Relaxed structures from a DFT study of PF3 adsorbed on Co/Si-terminated CoSi(100) precovered with 15.4 Si per nm²

They can include metastable forms and reference structures, such as a clean host or a free molecule. Learned potentials proposed many of the starting structures, and made any amorphous part.

A slab (Co48F3PSi66), relaxed in rev-vdW-DF2 with the first 48 atoms held:
118
Lattice="12.4992 0 0 -3.1248 9.3744 0 0 0 27.5" pbc="T T F"
Co 0 2.219 6
Co 6.25 2.219 6
Co 3.125 5.344 6
Co 9.374 5.344 6
Co 0 8.469 6
Co 6.25 8.469 6
Si 0.983 0 6.055
Si 7.232 0 6.055
Si 4.107 3.125 6.055
Si 10.357 3.125 6.055
Si 0.983 6.25 6.055
Si 7.232 6.25 6.055
Si 4.687 0.58 6.874
Si 10.937 0.58 6.874
Co 2.468 1.562 6.929
Co 8.718 1.562 6.929
Si 1.562 3.704 6.874
Si 7.812 3.704 6.874
Co -0.657 4.687 6.929
Co 5.593 4.687 6.929
Si -1.562 6.829 6.874
Si 4.687 6.829 6.874
Co 2.468 7.812 6.929
Co 8.718 7.812 6.929
Co 4.687 2.468 8.21
Co 10.937 2.468 8.21
Co 1.562 5.593 8.21
Co 7.812 5.593 8.21
Co -1.562 8.718 8.21
Co 4.687 8.718 8.21
Si 0.58 1.562 8.264
Si 6.829 1.562 8.264
Si 3.704 4.687 8.264
Si 9.954 4.687 8.264
Si 0.58 7.812 8.264
Si 6.829 7.812 8.264
Co 5.344 0 9.138
Co 11.594 0 9.138
Si 3.125 0.983 9.084
Si 9.374 0.983 9.084
Co 2.219 3.125 9.138
Co 8.469 3.125 9.138
Si 0 4.107 9.084
Si 6.25 4.107 9.084
Co -0.906 6.25 9.138
Co 5.344 6.25 9.138
Si 3.125 7.232 9.084
Si 9.374 7.232 9.084
Co 0.01 2.207 10.426
Co 6.245 2.207 10.441
Co 3.145 5.346 10.438
Co 9.363 5.335 10.432
Co 0.006 8.467 10.438
Co 6.253 8.457 10.428
Si 0.995 0.002 10.48
Si 7.234 -0.001 10.481
Si 4.115 3.133 10.482
Si 10.359 3.126 10.468
Si 0.99 6.258 10.476
Si 7.237 6.255 10.488
Si 4.694 0.585 11.301
Si 10.944 0.575 11.273
Co 8.723 1.552 11.34
Si 1.566 3.702 11.279
Si 7.81 3.708 11.283
Co -0.658 4.691 11.318
Si -1.57 6.844 11.267
Si 4.714 6.822 11.291
Co 2.494 1.578 11.355
Co 5.604 4.701 11.372
Co 2.474 7.827 11.365
Co 8.728 7.832 11.352
Co 10.973 2.404 12.642
Co 1.622 5.537 12.634
Si 0.62 1.558 12.687
Co 4.681 2.456 12.682
Si 9.946 4.64 12.742
Co 7.803 5.594 12.68
Si 6.864 7.809 12.725
Co -1.546 8.728 12.67
Co 4.736 8.658 12.666
Si 6.825 1.506 12.761
Si 3.741 4.65 12.76
Si 0.577 7.772 12.759
Si -0.046 4.091 13.441
Si 3.16 7.148 13.442
Si 3.154 0.913 13.498
Si 9.346 0.929 13.462
Co 8.447 3.076 13.498
Si 6.289 3.991 13.494
Co -0.977 6.208 13.462
Si 9.394 7.138 13.47
Co 2.197 9.294 13.621
Co 11.593 0.001 13.686
Co 2.103 3.124 13.658
Co 5.358 6.223 13.716
Si 11.561 2.004 14.877
Si 2.09 5.4 14.973
Si 7.635 6.066 15.042
Si -1.874 9.255 15.011
Si 4.567 2.667 15.075
Si 4.871 8.333 15.07
Si 9.084 4.25 15.416
Si -0.526 7.325 15.405
Si 1.8 7.862 15.426
Si 6.239 0.966 15.546
Si 4.356 4.984 15.476
Si -1.158 5.092 15.588
Si 10.041 0.285 15.741
Si 8.374 2.061 15.65
Si 2.395 1.852 15.813
Si 0.737 3.541 15.785
Si 8.687 8.107 15.908
Si 5.76 6.555 16.436
P 2.845 8.83 17.271
F 3.062 7.405 18.033
F 7.162 0.086 18.186
F 1.62 9.33 18.174

A slab (Co48F3PSi66), relaxed in rev-vdW-DF2 with the first 48 atoms held:
118
Lattice="12.4992 0 0 -3.1248 9.3744 0 0 0 27.5" pbc="T T F"
Co 0 2.219 6
Co 6.25 2.219 6
Co 3.125 5.344 6
Co 9.374 5.344 6
Co 0 8.469 6
Co 6.25 8.469 6
Si 0.983 0 6.055
Si 7.232 0 6.055
Si 4.107 3.125 6.055
Si 10.357 3.125 6.055
Si 0.983 6.25 6.055
Si 7.232 6.25 6.055
Si 4.687 0.58 6.874
Si 10.937 0.58 6.874
Co 2.468 1.562 6.929
Co 8.718 1.562 6.929
Si 1.562 3.704 6.874
Si 7.812 3.704 6.874
Co -0.657 4.687 6.929
Co 5.593 4.687 6.929
Si -1.562 6.829 6.874
Si 4.687 6.829 6.874
Co 2.468 7.812 6.929
Co 8.718 7.812 6.929
Co 4.687 2.468 8.21
Co 10.937 2.468 8.21
Co 1.562 5.593 8.21
Co 7.812 5.593 8.21
Co -1.562 8.718 8.21
Co 4.687 8.718 8.21
Si 0.58 1.562 8.264
Si 6.829 1.562 8.264
Si 3.704 4.687 8.264
Si 9.954 4.687 8.264
Si 0.58 7.812 8.264
Si 6.829 7.812 8.264
Co 5.344 0 9.138
Co 11.594 0 9.138
Si 3.125 0.983 9.084
Si 9.374 0.983 9.084
Co 2.219 3.125 9.138
Co 8.469 3.125 9.138
Si 0 4.107 9.084
Si 6.25 4.107 9.084
Co -0.906 6.25 9.138
Co 5.344 6.25 9.138
Si 3.125 7.232 9.084
Si 9.374 7.232 9.084
Co 0.006 2.21 10.425
Co 6.25 2.217 10.431
Co 3.143 5.334 10.431
Co 9.368 5.34 10.438
Co 0 8.464 10.431
Co 6.254 8.455 10.425
Si 0.989 0.004 10.483
Si 4.115 3.132 10.478
Si 10.358 3.132 10.47
Si 0.992 6.256 10.475
Si 7.239 6.255 10.492
Si 4.109 9.37 10.479
Si 4.69 0.584 11.28
Si 10.942 0.572 11.277
Co 8.716 1.559 11.338
Si 1.563 3.699 11.282
Si 7.82 3.713 11.29
Co -0.655 4.693 11.324
Si -1.556 6.841 11.283
Si 4.7 6.814 11.296
Co 2.476 7.808 11.34
Co 2.475 1.579 11.358
Co 5.615 4.699 11.368
Co 8.732 7.827 11.366
Co 10.959 2.416 12.632
Co 1.626 5.54 12.633
Si 0.604 1.537 12.725
Co 4.69 2.469 12.656
Co 7.824 5.591 12.697
Si 6.856 7.796 12.726
Co -1.564 8.714 12.675
Co 4.724 8.651 12.65
Si 6.828 1.525 12.752
Si 3.743 4.654 12.751
Si 9.962 4.655 12.77
Si 0.592 7.787 12.777
Si 9.33 0.915 13.449
Si -0.037 4.078 13.438
Si 3.151 0.896 13.468
Co 8.446 3.073 13.525
Si 6.293 3.998 13.489
Co -0.925 6.214 13.507
Si 9.416 7.149 13.493
Si 3.119 7.193 13.483
Co 2.189 9.358 13.488
Co 11.537 0 13.646
Co 2.129 3.105 13.644
Co 5.367 6.203 13.675
Si 11.5 1.995 14.871
Si 2.152 5.278 14.922
Si 4.489 2.648 15.034
Si 7.798 5.979 15.076
Si 4.917 8.185 15.051
Si -1.601 9.03 15.077
Si 4.439 4.955 15.448
Si -0.009 7.285 15.421
Si 6.106 0.998 15.461
Si 9.23 4.146 15.464
Si -1.022 5.141 15.645
Si 2.394 8.127 15.648
Si 10.063 0.238 15.726
Si 8.35 1.973 15.652
Si 0.733 3.442 15.734
Si 2.394 1.787 15.824
Si 8.79 8.135 15.825
Si 5.895 6.466 16.408
P 4.638 9.055 18.539
F 3.759 7.864 19.132
F 6.958 0.883 19.216
F 5.827 8.983 19.599

A slab (Co48F3PSi66), relaxed in rev-vdW-DF2 with the first 48 atoms held:
118
Lattice="12.4992 0 0 -3.1248 9.3744 0 0 0 27.5" pbc="T T F"
Co 0 2.219 6
Co 6.25 2.219 6
Co 3.125 5.344 6
Co 9.374 5.344 6
Co 0 8.469 6
Co 6.25 8.469 6
Si 0.983 0 6.055
Si 7.232 0 6.055
Si 4.107 3.125 6.055
Si 10.357 3.125 6.055
Si 0.983 6.25 6.055
Si 7.232 6.25 6.055
Si 4.687 0.58 6.874
Si 10.937 0.58 6.874
Co 2.468 1.562 6.929
Co 8.718 1.562 6.929
Si 1.562 3.704 6.874
Si 7.812 3.704 6.874
Co -0.657 4.687 6.929
Co 5.593 4.687 6.929
Si -1.562 6.829 6.874
Si 4.687 6.829 6.874
Co 2.468 7.812 6.929
Co 8.718 7.812 6.929
Co 4.687 2.468 8.21
Co 10.937 2.468 8.21
Co 1.562 5.593 8.21
Co 7.812 5.593 8.21
Co -1.562 8.718 8.21
Co 4.687 8.718 8.21
Si 0.58 1.562 8.264
Si 6.829 1.562 8.264
Si 3.704 4.687 8.264
Si 9.954 4.687 8.264
Si 0.58 7.812 8.264
Si 6.829 7.812 8.264
Co 5.344 0 9.138
Co 11.594 0 9.138
Si 3.125 0.983 9.084
Si 9.374 0.983 9.084
Co 2.219 3.125 9.138
Co 8.469 3.125 9.138
Si 0 4.107 9.084
Si 6.25 4.107 9.084
Co -0.906 6.25 9.138
Co 5.344 6.25 9.138
Si 3.125 7.232 9.084
Si 9.374 7.232 9.084
Co 0.01 2.207 10.426
Co 6.245 2.207 10.44
Co 3.144 5.346 10.438
Co 9.363 5.335 10.431
Co 0.006 8.467 10.438
Co 6.253 8.457 10.428
Si 0.995 0.002 10.48
Si 7.234 -0.001 10.481
Si 4.115 3.133 10.482
Si 10.359 3.126 10.468
Si 0.99 6.258 10.476
Si 7.237 6.255 10.488
Si 4.693 0.585 11.301
Si 10.944 0.575 11.273
Co 8.723 1.552 11.34
Si 1.565 3.702 11.279
Si 7.81 3.707 11.283
Co -0.658 4.691 11.318
Si -1.57 6.845 11.267
Si 4.714 6.822 11.291
Co 2.494 1.578 11.355
Co 5.604 4.7 11.372
Co 2.474 7.827 11.365
Co 8.728 7.832 11.352
Co 10.974 2.405 12.642
Co 1.621 5.537 12.635
Si 0.62 1.559 12.686
Co 4.681 2.456 12.681
Si 9.945 4.64 12.741
Co 7.803 5.595 12.68
Si 6.864 7.809 12.724
Co -1.545 8.729 12.67
Co 4.736 8.658 12.667
Si 6.825 1.506 12.761
Si 3.741 4.65 12.76
Si 0.577 7.772 12.759
Si -0.047 4.092 13.441
Si 3.16 7.148 13.443
Si 3.153 0.914 13.498
Si 9.346 0.929 13.462
Co 8.448 3.076 13.498
Si 6.29 3.99 13.494
Co -0.978 6.208 13.462
Si 9.393 7.138 13.469
Co 2.196 9.294 13.622
Co 11.593 0.001 13.684
Co 2.103 3.125 13.658
Co 5.358 6.223 13.717
Si 11.563 2.003 14.876
Si 2.086 5.402 14.974
Si 7.631 6.071 15.042
Si -1.874 9.256 15.01
Si 4.568 2.665 15.073
Si 4.87 8.337 15.07
Si 9.08 4.255 15.413
Si -0.526 7.325 15.403
Si 1.798 7.862 15.428
Si 6.245 0.965 15.544
Si 4.352 4.982 15.474
Si -1.16 5.093 15.587
Si 10.042 0.287 15.742
Si 8.378 2.065 15.653
Si 2.395 1.853 15.812
Si 0.735 3.542 15.786
Si 8.687 8.109 15.908
Si 5.753 6.556 16.436
P 2.832 8.842 17.276
F 3.05 7.42 18.042
F 7.138 0.104 18.2
F 1.598 9.343 18.162

A slab (Co48F3PSi66), relaxed in rev-vdW-DF2 with the first 48 atoms held:
118
Lattice="12.4992 0 0 -3.1248 9.3744 0 0 0 27.5" pbc="T T F"
Co 0 2.219 6
Co 6.25 2.219 6
Co 3.125 5.344 6
Co 9.374 5.344 6
Co 0 8.469 6
Co 6.25 8.469 6
Si 0.983 0 6.055
Si 7.232 0 6.055
Si 4.107 3.125 6.055
Si 10.357 3.125 6.055
Si 0.983 6.25 6.055
Si 7.232 6.25 6.055
Si 4.687 0.58 6.874
Si 10.937 0.58 6.874
Co 2.468 1.562 6.929
Co 8.718 1.562 6.929
Si 1.562 3.704 6.874
Si 7.812 3.704 6.874
Co -0.657 4.687 6.929
Co 5.593 4.687 6.929
Si -1.562 6.829 6.874
Si 4.687 6.829 6.874
Co 2.468 7.812 6.929
Co 8.718 7.812 6.929
Co 4.687 2.468 8.21
Co 10.937 2.468 8.21
Co 1.562 5.593 8.21
Co 7.812 5.593 8.21
Co -1.562 8.718 8.21
Co 4.687 8.718 8.21
Si 0.58 1.562 8.264
Si 6.829 1.562 8.264
Si 3.704 4.687 8.264
Si 9.954 4.687 8.264
Si 0.58 7.812 8.264
Si 6.829 7.812 8.264
Co 5.344 0 9.138
Co 11.594 0 9.138
Si 3.125 0.983 9.084
Si 9.374 0.983 9.084
Co 2.219 3.125 9.138
Co 8.469 3.125 9.138
Si 0 4.107 9.084
Si 6.25 4.107 9.084
Co -0.906 6.25 9.138
Co 5.344 6.25 9.138
Si 3.125 7.232 9.084
Si 9.374 7.232 9.084
Co 0.006 2.21 10.425
Co 6.25 2.217 10.432
Co 3.143 5.334 10.431
Co 9.369 5.34 10.438
Co 0.001 8.465 10.431
Co 6.254 8.455 10.425
Si 0.99 0.004 10.483
Si 4.114 3.133 10.479
Si 10.359 3.132 10.469
Si 0.992 6.256 10.475
Si 7.239 6.255 10.492
Si 4.109 9.37 10.478
Si 4.69 0.585 11.281
Si 10.942 0.573 11.276
Co 8.716 1.559 11.339
Si 1.564 3.699 11.283
Si 7.82 3.712 11.29
Co -0.654 4.693 11.324
Si -1.556 6.84 11.283
Si 4.7 6.814 11.296
Co 2.476 7.809 11.34
Co 2.475 1.579 11.358
Co 5.615 4.699 11.369
Co 8.732 7.827 11.365
Co 10.959 2.416 12.632
Co 1.625 5.54 12.633
Co 4.723 8.65 12.65
Si 0.605 1.536 12.724
Co 4.69 2.471 12.657
Co 7.824 5.59 12.696
Si 6.856 7.796 12.724
Co -1.563 8.713 12.675
Si 6.827 1.525 12.752
Si 3.743 4.656 12.754
Si 9.962 4.654 12.77
Si 0.592 7.787 12.777
Si 9.331 0.914 13.45
Si -0.038 4.077 13.439
Si 3.151 0.897 13.469
Co 8.446 3.071 13.527
Si 6.294 3.998 13.489
Co -0.925 6.213 13.507
Si 9.416 7.149 13.49
Si 3.118 7.194 13.484
Co 2.188 9.359 13.489
Co 11.537 -0.001 13.643
Co 2.127 3.106 13.647
Co 5.37 6.202 13.675
Si 11.51 1.991 14.868
Si 2.142 5.285 14.924
Si 4.488 2.654 15.037
Si 4.915 8.195 15.044
Si 7.787 5.987 15.074
Si -1.593 9.023 15.078
Si 4.431 4.963 15.446
Si -0.002 7.275 15.424
Si 6.106 1.001 15.459
Si 9.216 4.153 15.464
Si -1.031 5.139 15.643
Si 10.071 0.245 15.729
Si 8.349 1.974 15.654
Si 0.729 3.443 15.739
Si 2.396 8.13 15.651
Si 2.393 1.788 15.823
Si 8.793 8.136 15.82
Si 5.884 6.477 16.407
P 4.66 9.038 18.552
F 3.787 7.839 19.138
F 6.993 0.855 19.261
F 5.865 8.946 19.593

A slab (Co48F3PSi66), relaxed in rev-vdW-DF2 with the first 48 atoms held:
118
Lattice="12.4992 0 0 -3.1248 9.3744 0 0 0 27.5" pbc="T T F"
Co 0 2.219 6
Co 6.25 2.219 6
Co 3.125 5.344 6
Co 9.374 5.344 6
Co 0 8.469 6
Co 6.25 8.469 6
Si 0.983 0 6.055
Si 7.232 0 6.055
Si 4.107 3.125 6.055
Si 10.357 3.125 6.055
Si 0.983 6.25 6.055
Si 7.232 6.25 6.055
Si 4.687 0.58 6.874
Si 10.937 0.58 6.874
Co 2.468 1.562 6.929
Co 8.718 1.562 6.929
Si 1.562 3.704 6.874
Si 7.812 3.704 6.874
Co -0.657 4.687 6.929
Co 5.593 4.687 6.929
Si -1.562 6.829 6.874
Si 4.687 6.829 6.874
Co 2.468 7.812 6.929
Co 8.718 7.812 6.929
Co 4.687 2.468 8.21
Co 10.937 2.468 8.21
Co 1.562 5.593 8.21
Co 7.812 5.593 8.21
Co -1.562 8.718 8.21
Co 4.687 8.718 8.21
Si 0.58 1.562 8.264
Si 6.829 1.562 8.264
Si 3.704 4.687 8.264
Si 9.954 4.687 8.264
Si 0.58 7.812 8.264
Si 6.829 7.812 8.264
Co 5.344 0 9.138
Co 11.594 0 9.138
Si 3.125 0.983 9.084
Si 9.374 0.983 9.084
Co 2.219 3.125 9.138
Co 8.469 3.125 9.138
Si 0 4.107 9.084
Si 6.25 4.107 9.084
Co -0.906 6.25 9.138
Co 5.344 6.25 9.138
Si 3.125 7.232 9.084
Si 9.374 7.232 9.084
Co 0.007 2.21 10.425
Co 6.248 2.217 10.432
Co 3.143 5.335 10.432
Co 9.369 5.338 10.438
Co 0.001 8.466 10.431
Co 6.254 8.455 10.422
Si 0.991 0.004 10.483
Si 4.113 3.134 10.482
Si 10.359 3.132 10.469
Si 0.993 6.257 10.474
Si 7.239 6.254 10.492
Si 4.109 9.37 10.477
Si 4.689 0.587 11.282
Si 10.941 0.572 11.274
Co 8.714 1.557 11.341
Si 1.565 3.698 11.284
Si 7.82 3.711 11.291
Co -0.655 4.693 11.324
Si -1.555 6.84 11.282
Si 4.7 6.813 11.296
Co 2.475 7.81 11.339
Co 2.475 1.579 11.362
Co 5.615 4.7 11.369
Co 8.734 7.826 11.36
Co 10.959 2.417 12.628
Co 1.623 5.54 12.628
Co 4.723 8.647 12.647
Si 0.607 1.532 12.727
Co 4.687 2.476 12.662
Co 7.825 5.59 12.696
Si 6.856 7.796 12.717
Co -1.561 8.71 12.677
Si 6.824 1.524 12.751
Si 3.744 4.662 12.764
Si 9.961 4.651 12.773
Si 0.592 7.788 12.776
Si -0.038 4.075 13.438
Si 3.152 0.898 13.476
Si 9.332 0.909 13.454
Co 8.447 3.065 13.527
Si 6.296 3.997 13.487
Co -0.927 6.21 13.507
Si 9.415 7.149 13.483
Si 3.115 7.199 13.486
Co 2.188 9.362 13.489
Co 11.529 0 13.627
Co 2.127 3.109 13.657
Co 5.379 6.203 13.683
Si 11.527 1.98 14.853
Si 2.097 5.317 14.929
Si 4.474 2.69 15.045
Si 4.923 8.21 15.031
Si 7.764 6.008 15.076
Si -1.528 8.975 15.091
Si 6.097 1.031 15.446
Si 4.393 5.001 15.447
Si 0.066 7.221 15.426
Si 9.184 4.163 15.46
Si -1.05 5.125 15.64
Si 10.094 0.257 15.738
Si 8.349 1.969 15.66
Si 0.72 3.43 15.748
Si 2.445 8.152 15.674
Si 2.397 1.78 15.829
Si 8.816 8.146 15.786
Si 5.867 6.507 16.422
P 2.011 6.132 18.431
F 0.93 7.151 19.012
F 3.279 6.701 19.212
F 1.693 4.917 19.418
